Relaxed structures: Cu4TiTe4

In Cu4TiTe4, one Te atom in 16 was replaced by P or Bi. All runs used one cell of 36 atoms, in which the atoms and the lattice relaxed.

Cu4TiTe4 (I-42m), relaxed in r2SCAN+rVV10:
{"group": "I-42m", "cell": {"a": 5.917, "c": 11.999}, "sites": [["Cu", "4c", 0, 0.5, 0], ["Cu", "4e", 0, 0, 0.2363], ["Te", "8i", 0.2412, 0.2412, 0.6259], ["Ti", "2a", 0, 0, 0]]}

P substituting for Te in Cu4TiTe4 (I-42m), 1 in 16, relaxed in r2SCAN:
36
Lattice="5.9253 5.9253 0 -5.8956 5.8956 0.0294 -0.0149 5.9402 12.0258" pbc="T T T"
Ti 0.016 5.909 0.029
Cu 0.019 2.93 0.063
Cu 2.995 5.906 0.063
Ti 0.037 11.814 0.059
Te -1.532 4.381 1.538
Te 1.545 7.457 1.538
Te -4.362 7.356 1.611
Te -1.43 10.287 1.611
Cu -0.01 5.936 2.849
Cu 0.341 11.51 3.087
Cu -2.954 8.879 3.188
Cu 2.831 9.019 3.253
Te 4.465 7.386 4.436
Te 1.417 4.508 4.503
Te -1.43 7.355 4.525
P 1.529 10.321 4.595
Cu 0.088 9.036 5.872
Cu 2.815 11.762 5.872
Cu 2.951 5.989 5.991
Ti -2.948 8.873 6.027
Cu 5.861 8.899 5.991
Ti 2.889 8.961 5.955
Te 1.395 7.395 7.505
Te -1.408 10.419 7.51
Te 4.456 10.455 7.505
Te 1.432 13.258 7.51
Cu -2.951 8.877 8.84
Cu 2.942 8.908 8.826
Cu -0.04 5.965 9.169
Cu 0.024 11.826 9.208
Te -4.393 10.318 10.512
Te -1.518 13.369 10.518
Te -1.547 7.472 10.558
Te 1.548 10.303 10.571
Cu -2.962 11.847 12.031
Cu 0.004 14.813 12.031

P substituting for Te in Cu4TiTe4 (I-42m), 1 in 16, relaxed in PBEsol:
36
Lattice="5.8465 5.8465 0 -5.8112 5.8112 0.0274 -0.01 5.8564 11.919" pbc="T T T"
Ti 0.019 5.828 0.026
Cu 0.023 2.89 0.062
Cu 2.957 5.824 0.062
Ti 0.042 11.651 0.062
Te -1.526 4.303 1.53
Te 1.543 7.373 1.53
Te -4.285 7.267 1.607
Te -1.421 10.131 1.607
Cu -0.007 5.853 2.806
Cu 0.308 11.385 3.053
Cu -2.908 8.754 3.174
Cu 2.806 8.887 3.228
Te 4.432 7.261 4.381
Te 1.384 4.462 4.459
Te -1.388 7.234 4.479
P 1.5 10.192 4.542
Cu 0.087 8.904 5.822
Cu 2.789 11.606 5.822
Cu 2.917 5.905 5.937
Ti 2.862 8.831 5.902
Cu 5.788 8.776 5.937
Ti -2.901 8.747 5.975
Te 1.362 7.278 7.441
Te 4.415 10.331 7.441
Te -1.365 10.287 7.45
Te 1.406 13.058 7.45
Cu -2.905 8.751 8.75
Cu 2.907 8.786 8.731
Cu -0.036 5.882 9.104
Cu 0.034 11.659 9.138
Te -4.31 10.156 10.41
Te -1.505 13.198 10.414
Te -1.537 7.384 10.461
Te 1.553 10.14 10.471
Cu -2.913 11.682 11.921
Cu 0.011 14.606 11.921

P substituting for Te in Cu4TiTe4 (I-42m), 1 in 16, relaxed in r2SCAN+rVV10:
36
Lattice="5.8868 5.8868 0 -5.8541 5.8541 0.0274 -0.0113 5.8982 11.9687" pbc="T T T"
Ti 0.017 5.87 0.027
Cu 0.021 2.911 0.063
Cu 2.976 5.866 0.063
Ti 0.04 11.734 0.059
Te -1.529 4.343 1.535
Te 1.544 7.416 1.535
Te -4.325 7.312 1.609
Te -1.425 10.211 1.609
Cu -0.008 5.895 2.829
Cu 0.319 11.454 3.08
Cu -2.932 8.819 3.176
Cu 2.82 8.953 3.237
Te 4.453 7.321 4.404
Te 1.402 4.485 4.479
Te -1.409 7.296 4.498
P 1.517 10.256 4.565
Cu 0.089 8.971 5.844
Cu 2.803 11.685 5.844
Ti 2.878 8.896 5.924
Cu 2.937 5.948 5.962
Ti -2.924 8.811 5.998
Cu 5.825 8.837 5.962
Te 1.38 7.337 7.471
Te -1.385 10.353 7.478
Te 4.437 10.394 7.471
Te 1.42 13.159 7.478
Cu -2.927 8.814 8.794
Cu 2.927 8.847 8.777
Cu -0.037 5.924 9.131
Cu 0.031 11.742 9.167
Te -1.541 7.428 10.505
Te -4.351 10.238 10.455
Te 1.552 10.222 10.517
Te -1.51 13.284 10.461
Cu -2.937 11.765 11.971
Cu 0.008 14.711 11.971

Bi substituting for Te in Cu4TiTe4 (I-42m), 1 in 16, spin-polarized, relaxed in r2SCAN:
36
Lattice="5.9267 5.9267 0 -5.9664 5.9664 -0.0116 -0.0081 5.9348 12.1186" pbc="T T T"
Cu -2.997 5.957 0.001
Cu -0.03 8.923 0.001
Te -1.556 4.411 1.513
Te -4.444 7.514 1.486
Te 1.515 7.483 1.513
Te -1.587 10.371 1.486
Cu -0.006 5.932 2.844
Cu -0.064 11.918 2.806
Cu -2.999 8.926 3.187
Cu 2.979 8.875 3.213
Te 1.43 4.496 4.535
Te 4.508 7.345 4.542
Te -1.46 7.387 4.525
Bi 1.363 10.491 4.492
Ti -3.01 8.937 6.042
Ti 2.945 8.909 6.049
Cu -2.939 5.959 6.112
Cu -0.032 8.866 6.112
Cu -2.995 11.894 6.05
Cu -0.04 14.848 6.05
Te 1.447 7.349 7.6
Te -1.466 10.443 7.573
Te 4.504 10.406 7.6
Te 1.41 13.319 7.573
Cu -3.007 8.934 8.92
Cu 2.963 8.89 8.936
Cu -0.012 5.939 9.262
Cu -0.038 11.891 9.251
Te -1.554 7.481 10.582
Te -4.442 10.369 10.596
Te 1.499 10.355 10.577
Te -1.565 13.418 10.597
Ti -0.02 5.947 12.099
Cu -0.025 8.916 12.1
Ti -0.027 11.881 12.111
Cu 2.937 11.878 12.1

Bi substituting for Te in Cu4TiTe4 (I-42m), 1 in 16, spin-polarized, relaxed in PBEsol:
36
Lattice="5.8464 5.8464 0 -5.8867 5.8867 -0.0124 -0.0077 5.8541 12.0116" pbc="T T T"
Cu -2.957 5.877 0.002
Cu -0.03 8.803 0.002
Te -1.552 4.336 1.507
Te -4.369 7.432 1.477
Te 1.51 7.398 1.507
Te -1.586 10.216 1.477
Cu -0.006 5.852 2.809
Cu -0.074 11.767 2.758
Cu -2.958 8.805 3.169
Cu 2.942 8.751 3.193
Bi 1.327 10.365 4.446
Te 1.396 4.451 4.488
Te 4.463 7.23 4.499
Te -1.424 7.27 4.475
Ti -2.968 8.815 5.987
Ti 2.909 8.784 5.999
Cu -2.956 11.731 5.997
Cu -0.039 14.649 5.997
Cu -2.895 5.88 6.062
Cu -0.034 8.741 6.062
Te 1.414 7.232 7.541
Te -1.431 10.318 7.513
Te 4.461 10.279 7.541
Te 1.375 13.124 7.513
Cu -2.967 8.813 8.831
Cu 2.922 8.77 8.848
Cu -0.01 5.857 9.194
Cu -0.04 11.733 9.178
Te -1.549 7.396 10.48
Te -4.366 10.213 10.497
Te 1.492 10.2 10.473
Te -1.561 13.254 10.498
Ti -0.02 5.867 11.992
Cu -0.026 8.797 11.991
Ti -0.027 11.72 12.003
Cu 2.896 11.719 11.991

Bi substituting for Te in Cu4TiTe4 (I-42m), 1 in 16, spin-polarized, relaxed in r2SCAN+rVV10:
36
Lattice="5.8862 5.8862 0 -5.9261 5.9261 -0.0121 -0.0077 5.8939 12.0614" pbc="T T T"
Cu -2.976 5.916 0.001
Cu -0.03 8.863 0.001
Te -1.553 4.374 1.511
Te 1.512 7.44 1.511
Te -4.407 7.472 1.483
Te -1.586 10.293 1.483
Cu -0.006 5.892 2.83
Cu -0.067 11.84 2.785
Cu 2.959 8.813 3.2
Cu -2.978 8.864 3.174
Te 1.413 4.473 4.509
Te -1.442 7.328 4.498
Te 4.485 7.287 4.516
Bi 1.346 10.427 4.466
Ti 2.925 8.847 6.02
Ti -2.989 8.875 6.012
Cu -2.975 11.812 6.022
Cu -0.039 14.747 6.022
Cu -2.919 5.917 6.083
Cu -0.03 8.805 6.083
Te -1.448 10.379 7.541
Te 1.393 13.22 7.541
Te 1.431 7.291 7.569
Te 4.482 10.342 7.569
Cu 2.943 8.83 8.893
Cu -2.986 8.873 8.876
Cu -0.011 5.897 9.223
Cu -0.039 11.811 9.208
Te -1.552 7.438 10.527
Te -4.404 10.29 10.542
Te 1.495 10.277 10.52
Te -1.562 13.335 10.543
Ti -0.02 5.906 12.042
Cu -0.025 8.856 12.042
Cu 2.917 11.798 12.042
Ti -0.027 11.8 12.054
